Relaxed structures: ZrNCl on ZrSe2

In the stack, the two sheets are strained by up to about 3% to share a cell.

The stack (Cl26N26Se24Zr38), relaxed in r2SCAN+rVV10:
114
Lattice="13.0761 0 0 -6.5381 11.3242 0 0 0 26.7495" pbc="T T F"
Se 2.18 -0.001 6.989
Se 8.716 0 6.989
Se -1.09 1.888 6.989
Se 5.449 1.887 6.989
Se 2.181 3.776 6.989
Se 8.717 3.776 6.989
Se -1.089 5.663 6.989
Se 5.448 5.662 6.989
Se -4.358 7.548 6.989
Se 2.179 7.55 6.989
Se -1.089 9.437 6.989
Se 5.448 9.437 6.989
Zr 0 -0.001 8.564
Zr 6.538 0 8.567
Zr 3.27 1.887 8.568
Zr 9.807 1.888 8.567
Zr 0 3.776 8.568
Zr 6.538 3.775 8.568
Zr -3.27 5.663 8.566
Zr 3.269 5.662 8.566
Zr 0 7.55 8.57
Zr 6.537 7.549 8.568
Zr -3.269 9.436 8.569
Zr 3.268 9.436 8.569
Se 10.892 0.003 10.134
Se 1.092 1.885 10.131
Se 7.628 1.891 10.145
Se -2.176 3.779 10.138
Se 4.362 3.771 10.146
Se 1.094 5.662 10.144
Se 7.627 5.663 10.148
Se -2.178 7.55 10.148
Se 4.356 7.55 10.146
Se 1.088 9.438 10.148
Se 7.624 9.433 10.139
Se -2.18 11.32 10.145
Cl 7.855 0.456 13.526
Cl 4.333 1.338 13.528
Cl 0.81 2.205 13.543
Cl 10.364 3.068 13.536
Cl 6.847 3.944 13.523
Cl 3.325 4.818 13.526
Cl -0.199 5.686 13.528
Cl -3.714 6.558 13.524
Cl 5.847 7.429 13.526
Cl 2.323 8.297 13.524
Cl -1.198 9.173 13.521
Cl -4.715 10.047 13.534
Cl 4.841 10.909 13.539
Zr 2.322 0.751 15.329
Zr 11.878 1.622 15.329
Zr 8.356 2.493 15.326
Zr 4.836 3.363 15.326
Zr 1.316 4.235 15.329
Zr -2.205 5.107 15.326
Zr 7.351 5.978 15.326
Zr 3.83 6.848 15.325
Zr 0.31 7.72 15.326
Zr -3.21 8.591 15.327
Zr 6.346 9.461 15.328
Zr 2.824 10.333 15.328
Zr -0.696 11.203 15.326
N 0.311 0.17 15.777
N 9.865 1.041 15.776
N 6.345 1.912 15.775
N 2.825 2.784 15.777
N -0.697 3.655 15.777
N 8.859 4.526 15.775
N 5.339 5.397 15.775
N 1.818 6.268 15.776
N -1.702 7.14 15.776
N 7.855 8.009 15.776
N 4.333 8.88 15.776
N 0.813 9.752 15.777
N -2.706 10.623 15.776
N 2.322 0.751 17.49
N 11.877 1.622 17.49
N 8.357 2.493 17.489
N 4.837 3.364 17.49
N 1.316 4.235 17.49
N -2.205 5.107 17.49
N 7.351 5.977 17.49
N 3.83 6.848 17.489
N 0.31 7.719 17.49
N -3.21 8.591 17.49
N 6.345 9.462 17.49
N 2.825 10.333 17.49
N -0.696 11.204 17.49
Zr 0.311 0.17 17.94
Zr 9.865 1.042 17.939
Zr 6.345 1.912 17.94
Zr 2.824 2.784 17.94
Zr -0.696 3.654 17.939
Zr 8.86 4.525 17.939
Zr 5.339 5.397 17.939
Zr 1.819 6.268 17.939
Zr -1.702 7.139 17.94
Zr 7.854 8.01 17.939
Zr 4.333 8.881 17.939
Zr 0.813 9.752 17.94
Zr -2.708 10.623 17.939
Cl 7.854 0.459 19.739
Cl 4.334 1.331 19.739
Cl 0.814 2.203 19.739
Cl 10.369 3.074 19.737
Cl 6.848 3.944 19.739
Cl 3.326 4.816 19.739
Cl -0.193 5.688 19.739
Cl -3.714 6.558 19.739
Cl 5.843 7.428 19.738
Cl 2.322 8.301 19.739
Cl -1.199 9.17 19.739
Cl -4.72 10.044 19.739
Cl 4.837 10.914 19.739
